Relaxed structures: Fm-3m Al(100) on P21/c ZnAs2(100)

8 cells of Al(100) on 1 of ZnAs2(100), with [010] along [010]; the film is strained by +0.3% and −3.8% in the plane and +2.2% along its normal. The learned potential PET-MAD placed the film on the substrate, for up to three pairs of terminations. DFT then relaxed up to 6 Å on each side of the interface, with the rest of the substrate held and the rest of the film rigid, and the same atoms of each slab alone.

The interface (Al48As48Zn24), relaxed in r2SCAN+rVV10:
120
Lattice="7.6511 0 0 0 7.9776 0 0 0 51.2" pbc="T T F"
As 4.222 0.972 6.841
As 7.254 4.96 6.843
Zn 6.577 0.993 7.388
Zn 4.898 4.982 7.392
As 3.851 2.945 8.266
As 7.585 3.022 8.321
As 7.62 6.935 8.266
As 3.891 7.013 8.324
Zn 1.919 2.98 9.731
Zn 1.904 6.97 9.729
As 5.689 3 9.882
As 5.787 6.988 9.886
As 1.873 0.986 11.066
As 1.952 4.976 11.066
Zn 5.753 1.008 11.233
Zn 5.724 4.994 11.234
As 3.74 1.01 12.626
As 0.085 4.999 12.626
As 0.058 0.979 12.666
As 3.768 4.968 12.666
As 0.574 2.997 13.956
Zn 3.054 2.981 13.987
Zn 0.772 6.97 13.987
As 3.251 6.986 13.956
As 4.4 2.976 16.022
Zn 6.88 2.992 15.991
Zn 4.597 6.981 15.991
As 7.077 6.965 16.022
As 7.593 1.005 17.311
As 3.883 4.994 17.311
As 3.911 0.975 17.352
As 7.566 4.963 17.352
Zn 1.908 0.994 18.774
Zn 1.917 4.983 18.774
As 5.774 0.993 18.902
As 5.702 4.982 18.902
As 1.877 2.989 20.119
As 1.949 6.978 20.119
Zn 5.743 2.989 20.247
Zn 5.734 6.977 20.247
As 0.058 2.977 21.71
As 3.74 3.008 21.669
As 0.085 6.996 21.669
As 3.768 6.966 21.71
Zn 0.772 0.99 23.031
As 3.251 1.006 23
As 0.574 4.995 23
Zn 3.054 4.979 23.031
Zn 4.597 1.001 25.034
Zn 6.88 4.99 25.034
As 7.077 0.985 25.065
As 4.4 4.974 25.065
As 3.911 2.972 26.396
As 7.593 3.003 26.355
As 3.883 6.992 26.355
As 7.566 6.961 26.396
Zn 1.913 2.988 27.835
Zn 1.912 6.976 27.835
As 5.766 2.995 27.933
As 5.71 6.984 27.933
As 1.942 0.993 29.232
As 1.882 4.982 29.232
Zn 5.734 1.001 29.255
Zn 5.741 4.99 29.254
As 3.814 0.933 30.741
As 0.034 1.053 30.705
As 0.01 4.922 30.741
As 3.79 5.042 30.705
Zn 0.113 2.978 32.274
As 3.761 2.996 32.319
As 0.052 6.985 32.32
Zn 3.703 6.966 32.274
Al 5.661 2.992 34.071
Al 5.802 6.98 34.072
Al 3.83 0.877 34.214
Al 7.633 1.121 34.214
Al 1.98 2.992 34.163
Al 7.633 4.866 34.213
Al 3.828 5.11 34.215
Al 1.832 6.982 34.163
Al 1.906 0.999 36.206
Al 5.731 0.998 36.202
Al 3.836 2.993 36.211
Al 1.905 4.988 36.206
Al 5.731 4.987 36.202
Al 7.626 6.982 36.211
Al 7.631 2.991 36.271
Al 3.831 6.98 36.271
Al 1.914 2.993 38.246
Al 5.726 2.992 38.248
Al 1.896 6.981 38.246
Al 5.736 6.981 38.248
Al 3.819 1.013 38.257
Al 7.643 0.985 38.253
Al 3.819 4.973 38.253
Al 7.642 5.001 38.257
Al 1.905 0.998 40.333
Al 5.731 0.998 40.333
Al 3.818 2.992 40.333
Al 7.643 2.992 40.333
Al 1.905 4.987 40.333
Al 5.731 4.987 40.333
Al 3.818 6.981 40.333
Al 7.643 6.981 40.333
Al 3.819 0.998 42.378
Al 7.644 0.998 42.378
Al 1.906 2.992 42.378
Al 5.732 2.992 42.378
Al 3.819 4.987 42.378
Al 7.644 4.987 42.378
Al 1.906 6.981 42.378
Al 5.732 6.981 42.378
Al 1.907 0.997 44.438
Al 5.732 0.997 44.438
Al 3.82 2.991 44.438
Al 7.645 2.991 44.438
Al 1.907 4.986 44.438
Al 5.732 4.986 44.438
Al 3.82 6.98 44.438
Al 7.645 6.98 44.438

The strained slab of Fm-3m Al(100) alone (Al48), relaxed in r2SCAN+rVV10:
48
Lattice="7.6511 0 0 0 7.9776 0 0 0 24" pbc="T T F"
Al 3.816 1 6.856
Al 7.641 1 6.856
Al 1.903 2.995 6.856
Al 5.729 2.995 6.856
Al 3.816 4.989 6.856
Al 7.641 4.989 6.856
Al 1.903 6.984 6.856
Al 5.729 6.984 6.856
Al 1.903 1 8.919
Al 5.728 1 8.919
Al 3.815 2.995 8.919
Al 7.641 2.995 8.919
Al 1.903 4.989 8.919
Al 5.728 4.989 8.919
Al 3.815 6.983 8.919
Al 7.641 6.983 8.919
Al 3.815 1 10.956
Al 7.641 1 10.956
Al 1.902 2.994 10.956
Al 5.728 2.994 10.956
Al 3.815 4.989 10.956
Al 7.641 4.989 10.956
Al 1.902 6.983 10.956
Al 5.728 6.983 10.956
Al 1.902 1 13.02
Al 5.728 1 13.02
Al 3.815 2.994 13.02
Al 7.64 2.994 13.02
Al 1.902 4.988 13.02
Al 5.728 4.988 13.02
Al 3.815 6.983 13.02
Al 7.64 6.983 13.02
Al 3.816 0.999 15.066
Al 7.641 0.999 15.066
Al 1.903 2.994 15.066
Al 5.729 2.994 15.066
Al 3.816 4.988 15.066
Al 7.641 4.988 15.066
Al 1.903 6.983 15.066
Al 5.729 6.983 15.066
Al 1.904 0.999 17.125
Al 5.729 0.999 17.125
Al 3.817 2.993 17.125
Al 7.642 2.993 17.125
Al 1.904 4.987 17.125
Al 5.729 4.987 17.125
Al 3.817 6.982 17.125
Al 7.642 6.982 17.125
